Relaxed structures: amorphous Al84Sc11Ta5 oxide

A learned potential made each cell by melting and quenching, and DFT then relaxed it at 0 K.

A cell of the glass, with its volume free (Al32O59Sc4Ta2), relaxed in r2SCAN+rVV10:
97
Lattice="10.2619 0 0 0 10.2619 0 0 0 10.2619" pbc="T T T"
O 0.331 6.509 0.005
O 2.731 7.817 0.121
Sc 6.995 7.904 0.139
O 5.154 7.087 0.177
O 4.992 9.97 0.209
Al 9.072 5.614 0.336
O 8.992 8.366 0.4
Al 3.903 1.032 0.529
O 2.883 5.303 0.54
O 4.362 2.727 0.903
O 6.768 1.61 1.067
Al 1.645 6.569 1.231
Sc 4.349 8.525 1.494
O 0.302 0.94 1.612
Al 3.335 4.009 1.623
O 6.55 4.436 1.796
O 3.077 0.279 1.855
Al 5.92 2.866 1.879
O 6.339 8.618 1.937
O 8.657 6.241 1.99
Al 9.494 7.882 2.011
Sc 8.524 0.798 2.074
O 2.126 2.985 2.395
O 0.915 7.815 2.425
Al 1.765 1.237 2.532
O 8.456 2.753 2.657
O 1.439 5.527 2.702
Al 7.31 5.463 2.901
O 4.097 4.641 3.126
O 3.675 7.631 3.212
O 8.66 8.85 3.197
O 5.45 2.329 3.527
O 6.203 6.628 3.622
Al 6.874 8.301 3.587
Al 1.886 4.186 3.829
Al 1.39 6.892 4.02
O 1.711 0.946 4.241
O 6.795 9.986 4.233
O 9.269 0.967 4.25
Al 4.474 6.198 4.25
Ta 8.851 2.999 4.413
O 0.308 3.638 4.424
O 8.105 4.904 4.434
Al 4.617 3.544 4.549
Al 3.51 8.715 4.66
O 4.185 0.073 4.781
Al 5.818 1.072 4.791
O 2.478 5.681 4.906
Al 8.548 9.614 4.929
O 2.912 3.158 4.992
O 1.905 8.289 5.112
O 0.017 6.711 5.27
Al 3.096 1.393 5.354
O 7.857 7.822 5.422
Al 0.49 0.876 5.517
O 7.259 2.229 5.453
O 4.557 7.6 5.525
O 4.88 4.928 5.566
Al 8.668 6.148 5.641
O 10.096 9.559 5.869
O 4.836 2.059 6.024
O 9.7 2.166 6.409
Al 0.59 8.056 6.403
O 7.726 10.092 6.596
O 1.958 1.039 6.679
Sc 2.938 4.778 6.69
Al 8.07 1.493 6.823
O 8.566 5.007 7.133
Al 4.742 7.338 7.214
Al 7.637 8.398 7.261
O 1.068 4.353 7.431
O 6.452 6.94 7.427
Al 5.119 2.774 7.685
O 9.245 7.812 7.726
O 1.472 7.921 7.929
O 3.408 3.11 7.963
O 3.754 6.125 8.022
O 4.114 8.848 8.025
Ta 9.799 3.598 8.09
Al 2.234 1.844 8.206
O 6.02 4.103 8.235
Al 7.071 5.43 8.154
O 8.135 2.358 8.325
O 5.803 1.339 8.554
O 6.839 9.077 8.751
Al 5.306 9.905 8.775
O 0.661 2.078 8.972
Al 2.445 9.033 8.954
Al 10.204 8.008 9.229
O 2.997 0.653 9.267
O 0.81 9.565 9.545
O 7.708 6.109 9.647
Al 7.287 1.552 9.658
Al 3.736 6.402 9.748
O 9.466 4.106 9.837
Al 0.138 0.784 10.119
O 8.688 0.697 10.229

A cell of the glass, with its volume free (Al32O59Sc4Ta2), relaxed in r2SCAN+rVV10:
97
Lattice="10.1621 0 0 0 10.1621 0 0 0 10.1621" pbc="T T T"
O 4.437 2.753 0.129
O 9.267 3.831 0.088
Al 0.674 4.86 0.503
O 0.002 0.935 0.669
Al 4.017 1.07 0.664
Al 5.79 8.76 0.692
O 6.78 3.275 0.843
Ta 8.476 2.342 0.985
Al 6.71 5.039 1.082
O 1.758 8.89 1.091
O 2.032 6.038 1.166
O 5.027 5.096 1.299
O 2.254 1.423 1.64
O 9.805 6.348 1.619
Al 4.952 3.24 1.864
Al 1.042 7.459 1.87
Al 3.466 5.456 1.989
Al 0.854 0.108 2.055
O 0.551 3.759 2.094
O 6.742 7.812 2.119
O 4.629 9.053 2.123
O 4.822 1.477 2.26
Al 8.254 6.903 2.317
O 3.31 3.786 2.466
O 7.559 5.275 2.594
O 8.297 1.844 2.733
O 10.088 8.845 2.702
Al 1.911 2.816 2.964
Al 5.26 7.762 3.128
O 3.92 6.615 3.278
O 0.535 1.318 3.438
O 5.77 3.579 3.479
Sc 0.056 5.098 3.522
Sc 4.252 0.302 3.679
O 1.324 7.002 3.652
O 8.78 6.982 4.016
Al 7.169 4.457 4.186
O 2.416 9.279 4.223
O 2.824 1.815 4.278
Al 9.215 2.101 4.263
O 8.855 3.863 4.417
O 1.594 4.232 4.393
Al 0.012 8.058 4.369
Al 2.884 7.498 4.498
O 4.82 8.438 4.752
Al 4.987 3.037 4.958
Ta 1.593 0.639 5.219
O 6.79 5.883 5.292
O 5.003 1.325 5.388
O 8.021 1.339 5.411
O 10.083 9.58 5.357
O 0.316 2 5.748
O 4.208 4.453 5.748
O 6.501 3.55 5.828
Al 2.474 4.856 5.776
Al 8.176 6.918 5.837
O 7.389 8.566 5.785
O 2.517 6.626 6.001
O 9.965 7.141 6.052
Al 8.476 9.931 6.051
Al 5.68 8.439 6.296
Al 5.726 5.157 6.627
O 2.707 0.441 6.672
Al 7.473 2.418 6.752
Al 4.376 1.018 7.055
O 1.636 3.985 7.126
Al 0.293 2.835 7.27
O 5.347 6.954 7.275
O 8.805 3.402 7.394
O 5.383 9.728 7.44
O 7.946 6.642 7.636
O 8.308 0.142 7.721
O 3.952 2.591 7.823
Sc 0.849 7.195 7.764
O 6.339 1.835 8.012
O 6.282 4.525 8.246
O 0.454 1.639 8.532
Al 2.787 3.796 8.483
O 3.684 5.216 8.544
Al 4.06 6.863 8.609
O 2.668 7.886 8.56
Sc 8.556 4.992 8.671
Al 6.676 0.173 8.796
Al 5.387 3.116 8.849
O 0.371 9.021 8.819
Al 6.81 7.159 8.949
O 0.282 5.769 9.022
Al 9.487 0.302 9.058
Al 2.007 9.164 9.526
O 2.738 0.596 9.563
O 7.201 8.754 9.569
O 5.175 7.38 9.845
O 7.953 1.034 9.912
O 1.754 3.526 9.871
O 5.357 0.153 10.092
Al 1.465 1.795 10.095
O 7.547 6.055 10.146

A cell of the glass, with its volume free (Al32O59Sc4Ta2), relaxed in r2SCAN+rVV10:
97
Lattice="10.0846 0 0 0 10.0846 0 0 0 10.0846" pbc="T T T"
O 8.766 0.053 0.032
O 3.155 2.69 0.002
Al 6.943 9.912 0.065
O 0.725 1.804 0.235
O 3.428 4.962 0.715
O 3.232 7.795 0.67
O 2.447 0.077 0.775
Sc 5.455 7.557 0.837
O 0.599 5.145 0.933
Al 2.119 6.144 0.928
Al 6.291 2.665 1.131
O 8.292 2.817 1.078
O 7.195 8.489 1.254
Al 9.122 4.481 1.433
O 0.387 8.293 1.42
Al 3.309 3.39 1.661
Al 1.37 1.129 1.819
O 6.941 1.085 2.016
O 4.632 2.194 2.05
Al 2.111 8.59 1.987
O 8.242 5.855 2.221
Sc 8.62 7.837 2.427
O 5.213 6.359 2.518
O 9.844 0.973 2.58
O 2.006 2.596 2.587
O 6.307 3.848 2.673
O 2.293 6.84 2.67
Al 5.399 0.797 2.832
Al 8.406 2.026 2.775
O 4.95 9.239 2.998
O 9.341 3.634 3.063
Al 6.719 5.599 3.114
O 1.741 9.88 3.213
O 3.565 4.331 3.346
Al 3.72 6.156 3.454
O 7.059 7.334 3.949
Al 5.087 3.313 4.035
O 5.828 1.672 4.326
Al 2.214 3.194 4.265
O 9.287 8.744 4.27
Ta 0.173 0.308 4.411
O 8.416 1.279 4.428
Al 8.992 4.65 4.416
Al 5.549 8.362 4.39
O 7.307 4.898 4.661
O 4.1 7.288 4.833
O 9.707 6.123 5.006
O 1.189 1.92 5.084
O 3.641 2.569 5.187
Al 6.988 0.87 5.394
Al 8.143 7.757 5.422
O 5.05 4.575 5.487
O 6.761 9.189 5.487
O 2.035 4.445 5.584
O 9.21 3.556 5.735
O 1.616 9.427 5.885
O 4.214 9.638 5.898
Al 3.074 8.247 6.029
Al 6.569 5.132 6.213
Al 0.821 5.63 6.196
Sc 2.926 1.056 6.356
O 9.665 0.674 6.479
Al 3.688 3.995 6.493
O 1.917 6.956 6.574
O 7.112 6.734 6.666
O 9.096 8.117 6.896
O 6.407 1.298 6.963
Ta 10.069 2.595 7.004
Al 0.299 9.246 7.125
O 1.738 2.22 7.706
O 6.837 4.165 7.654
O 0.311 4.816 7.706
Sc 5.378 9.68 7.665
O 4.439 2.932 7.778
O 3.567 5.137 7.937
O 3.723 8.083 7.957
Al 6.153 2.54 8.15
Al 2.744 6.644 8.105
Al 7.749 7.557 8.18
O 3.411 0.464 8.367
O 8.874 2.393 8.373
O 7.075 9.129 8.463
O 0.979 9.386 8.716
Al 6.946 4.992 9.237
Al 2.193 1.458 9.314
Al 3.997 4.003 9.275
Al 10.069 5.679 9.289
O 1.574 6.569 9.341
O 6.427 6.64 9.305
O 9.14 7.291 9.299
O 6.477 1.575 9.646
Al 3.384 9.179 9.572
O 8.559 4.832 9.796
Al 9.913 8.777 9.899
Al 9.102 1.756 9.97
O 5.732 3.924 9.961
O 5.132 9.364 9.975

A cell of the glass, with its volume free (Al33O62Sc5Ta2), relaxed in r2SCAN+rVV10:
102
Lattice="10.3168 0 0 0 10.3168 0 0 0 10.3168" pbc="T T T"
Al 6.057 1.879 0.133
O 8.85 9.255 0.316
O 1.025 4.712 0.546
Al 10.131 8.115 0.451
O 3.801 7.035 0.579
O 6.206 7.957 0.619
O 6.243 3.669 0.678
Al 7.226 9.397 0.735
O 0.223 2.032 0.848
O 8.889 4.368 0.775
Al 8.914 2.594 0.908
Al 1.814 3.16 0.944
O 3.369 4.362 0.913
O 1.416 7.407 0.947
Al 2.336 5.885 1.146
Al 7.374 5.201 1.192
O 4.834 1.493 1.463
Al 3.971 10.228 1.458
Al 4.877 4.207 1.727
O 9.241 6.753 1.715
Al 10.218 5.206 1.841
O 5.755 5.793 1.772
Al 4.964 7.443 1.91
O 7.348 10.022 2.368
O 8.234 2.137 2.472
O 4.814 9.088 2.493
O 2.666 0.227 2.587
O 2.216 2.854 2.654
O 1.457 5.723 2.753
O 7.55 4.901 3.004
Al 8.809 0.487 3.172
Al 8.845 7.665 3.185
O 9.744 9.197 3.183
Sc 3.942 1.808 3.333
O 10.012 3.982 3.273
O 4.883 3.662 3.361
O 4.463 6.583 3.545
O 7.108 7.52 3.526
Al 8.337 3.488 3.602
O 0.149 1.371 3.671
Al 6.241 5.959 3.701
Sc 1.349 9.764 3.946
Sc 6.262 9.441 4.018
Ta 1.118 2.907 4.235
Al 1.063 6.248 4.357
O 9.651 6.747 4.518
O 1.968 7.758 4.571
O 7.893 0.496 4.706
O 5.317 0.919 4.741
Al 3.639 7.316 4.935
O 3.084 2.633 4.995
O 7.835 3.191 5.247
O 1.319 4.704 5.216
Sc 4.315 4.233 5.261
O 6.063 5.288 5.313
O 4.744 8.537 5.337
O 2.579 0.247 5.411
Al 6.85 1.687 5.68
O 10.311 10.24 5.676
O 7.202 8.851 6.001
Al 4.099 1.228 6.141
O 0.73 2.52 6.137
O 3.561 6.038 6.18
Al 9.215 6.863 6.225
O 5.408 2.809 6.287
Al 8.631 9.888 6.269
Al 7.133 4.406 6.386
Al 5.668 8.786 6.746
Ta 1.267 0.571 6.891
O 8.065 5.81 6.926
Al 0.866 4.208 6.974
O 9.468 8.371 7.028
O 7.942 1.105 7.094
O 0.359 6.082 7.055
O 5.023 0.064 7.307
O 2.947 1.555 7.494
O 1.545 9.247 7.689
O 2.48 4.206 7.935
Al 3.257 5.836 7.906
O 7.281 3.702 8.029
Al 0.652 7.695 7.962
O 9.831 3.724 8.096
Al 8.718 2.235 8.258
O 0.033 1.159 8.42
O 5.426 8.143 8.38
Al 3.258 2.74 8.714
O 4.811 5.497 8.741
O 2.346 7.128 8.671
Sc 8.965 5.405 8.796
Al 4.992 9.803 8.969
Al 6.002 4.196 9.149
O 4.969 2.687 9.164
O 9.947 7.076 9.321
Al 5.607 6.893 9.642
O 7.054 5.738 9.767
O 7.932 2.026 9.909
O 6.21 0.153 10.01
Al 0.852 0.871 9.986
O 2.333 2.004 10.009
Al 2.471 8.26 10.112
O 3.689 9.605 10.128
O 1.091 9.488 10.242

A cell of the glass, with its volume free (Al34O62Sc4Ta2), relaxed in r2SCAN+rVV10:
102
Lattice="10.458 0 0 0 10.458 0 0 0 10.458" pbc="T T T"
O 2.695 2.545 0.112
O 0.775 5.152 0.1
O 1.619 7.621 0.092
O 8.611 6.964 0.246
Al 5.185 8.875 0.186
O 6.854 9.542 0.207
O 9.787 9.571 0.197
O 5.226 7.119 0.378
Al 7.079 2.245 1.05
O 4.708 4.716 1.06
O 0.59 0.938 1.246
O 5.325 2.189 1.179
Al 1.706 2.367 1.584
Al 0.34 5.023 1.799
O 4.972 9.524 1.801
Al 1.847 7.537 1.922
O 10.314 7.783 1.874
Al 8.444 7.169 1.967
Al 6.739 9.826 2.049
Al 4.96 6.2 2.145
O 7.559 0.971 2.165
Ta 10.356 9.774 2.219
O 0.514 3.392 2.265
O 7.267 3.508 2.292
O 3.575 7.292 2.374
O 6.706 6.702 2.545
O 8.229 8.915 2.505
O 1.679 9.252 2.537
Al 4.832 3.33 2.551
O 9.233 5.594 2.551
O 3.117 2.62 2.705
O 1.385 5.998 2.89
Al 8.251 4.466 3.383
O 4.706 4.904 3.435
Al 7.482 2.067 3.594
Sc 4.175 8.769 3.633
O 5.664 2.306 3.846
O 9.713 10.364 3.868
O 6.151 9.686 3.984
O 8.919 2.998 4.141
Al 6.707 6.837 4.323
Al 2.999 2.184 4.382
O 3.773 0.544 4.542
Al 8.115 9.633 4.549
Al 1.042 5.742 4.599
O 7.317 5.173 4.695
O 5.029 7.087 4.721
Al 5.554 0.783 4.79
O 1.475 1.46 4.915
O 7.972 7.848 4.887
O 7.437 0.949 4.965
Al 10.402 2.485 5.025
O 2.673 8.651 4.961
Al 4.247 5.42 5.09
O 0.714 4.1 5.261
O 3.449 3.56 5.416
O 0.269 7.032 5.515
Al 2.371 10.317 5.577
O 2.549 5.892 5.666
Al 1.735 7.79 6.164
O 8.671 9.732 6.298
Al 7.063 4.865 6.426
O 5.413 1.291 6.511
O 9.736 1.752 6.471
O 5.286 4.942 6.489
O 0.947 9.602 6.492
Al 1.965 4.25 6.594
Sc 9.031 7.668 6.645
Al 10.058 0.106 6.964
Sc 7.65 1.272 6.994
O 8.24 5.929 7.092
O 3.379 10.145 7.071
Sc 4.63 3.045 7.17
O 7.175 3.296 7.275
O 2.582 2.882 7.57
Al 4.887 0.119 7.941
O 2.159 7.727 7.867
O 1.083 4.946 7.976
O 6.623 0 8.19
O 7.955 8.063 8.402
Al 2.642 9.29 8.483
O 9.231 0.268 8.582
O 10.245 7.099 8.777
O 4.121 1.421 8.866
Al 2.204 1.86 8.952
Al 7.395 3.8 8.994
Al 1.551 6.424 9.047
Al 8.423 6.376 8.979
O 1.595 0.145 9.106
O 6.734 5.527 9.115
O 3.302 5.797 9.061
O 5.189 3.646 9.161
Al 0.153 4.104 9.248
O 8.955 4.573 9.211
O 4.277 9.278 9.221
Al 7.836 9.607 9.171
O 0.444 2.357 9.343
Ta 4.927 5.539 9.802
Al 0.02 0.643 9.9
O 7.575 2.346 9.908
Al 4.413 2.457 10.223
Al 10.214 7.807 10.43

A cell of the glass, with its volume free (Al32O59Sc4Ta2), relaxed in r2SCAN+rVV10:
97
Lattice="10.2122 0 0 0 10.2122 0 0 0 10.2122" pbc="T T T"
Al 0.107 0.118 0.048
O 9.848 4.116 0.001
O 4.09 9.463 0.062
Al 2.562 0.48 0.265
O 4.687 6.946 0.485
O 6.148 1.452 0.616
Al 1.26 3.462 0.66
O 2.213 5.217 0.652
Sc 8.442 8.194 0.685
O 0.778 1.688 0.931
O 1.355 9.419 0.946
Ta 8.464 5.015 1.032
O 6.551 8.974 0.981
O 8.805 0.08 1.112
Al 5.587 3.093 1.11
Al 7.104 0.342 1.54
O 7.072 3.944 1.53
Al 3.413 6.182 1.5
Al 4.934 8.379 1.746
O 3.038 0.982 1.894
O 7.999 6.664 1.879
O 3.042 7.796 2.118
O 1.749 3.409 2.392
O 4.655 2.865 2.525
O 9.66 5.03 2.583
O 9.831 8.188 2.599
Al 1.494 8.599 2.553
Al 1.559 1.563 2.72
O 4.138 5.28 2.815
O 4.829 9.771 2.966
O 7.332 0.734 3.184
Al 4.279 1.257 3.185
O 5.497 7.362 3.157
Sc 9.358 0.147 3.254
Al 9.062 6.749 3.381
O 10.184 2.032 3.57
Al 3.276 3.833 3.576
O 1.199 10.098 3.575
Al 0.371 3.859 3.666
O 2.815 2.042 4.142
Ta 5.635 5.683 4.172
O 7.571 6.372 4.337
O 1.804 7.903 4.316
O 1.832 4.74 4.369
Sc 4.459 8.593 4.569
O 5.236 1.489 4.777
Al 6.894 0.544 4.898
O 4.48 4.139 4.931
O 9.935 6.351 4.91
Al 1.498 6.318 5.03
O 9.459 3.791 5.051
O 8.745 10.206 5.111
O 6.816 4.359 5.169
Al 8.477 5.182 5.412
Al 1.386 9.389 5.373
O 4.87 6.723 5.532
Al 5.736 3.002 5.635
O 6.058 9.338 5.616
O 3.155 9.788 5.607
Al 2.845 1.31 5.737
Sc 9.5 1.908 5.799
O 7.308 1.934 6.043
O 1.088 0.906 6.129
O 2.432 6.686 6.508
O 0.436 8.567 6.826
O 2.931 2.308 7.128
Al 4.218 6.304 7.142
O 8.562 5.405 7.163
Al 6.086 9.024 7.313
O 5.429 2.95 7.448
O 10.201 2.943 7.495
O 7.659 8.221 7.608
Al 1.245 7.247 7.718
Al 9.201 9.257 7.679
O 8.788 0.723 7.798
Al 7.335 1.727 7.826
O 5.996 5.786 7.835
Al 1.368 1.968 7.944
O 4.729 8.013 7.879
Al 7.57 6.521 8.037
O 3.571 4.936 8.07
O 6.147 0.33 8.269
Al 9.514 4.329 8.308
O 0.599 5.673 8.296
Al 3.783 3.107 8.512
Al 6.153 4.172 8.501
O 7.727 3.343 8.635
O 1.356 0.556 9
Al 2.157 5.28 9.096
O 2.401 7.232 9.053
O 1.988 3.363 9.217
O 9.597 8.837 9.36
O 3.763 1.576 9.514
Al 3.93 7.919 9.452
Al 5.135 0.569 9.679
O 8.12 6.203 9.69
O 5.066 3.823 9.837
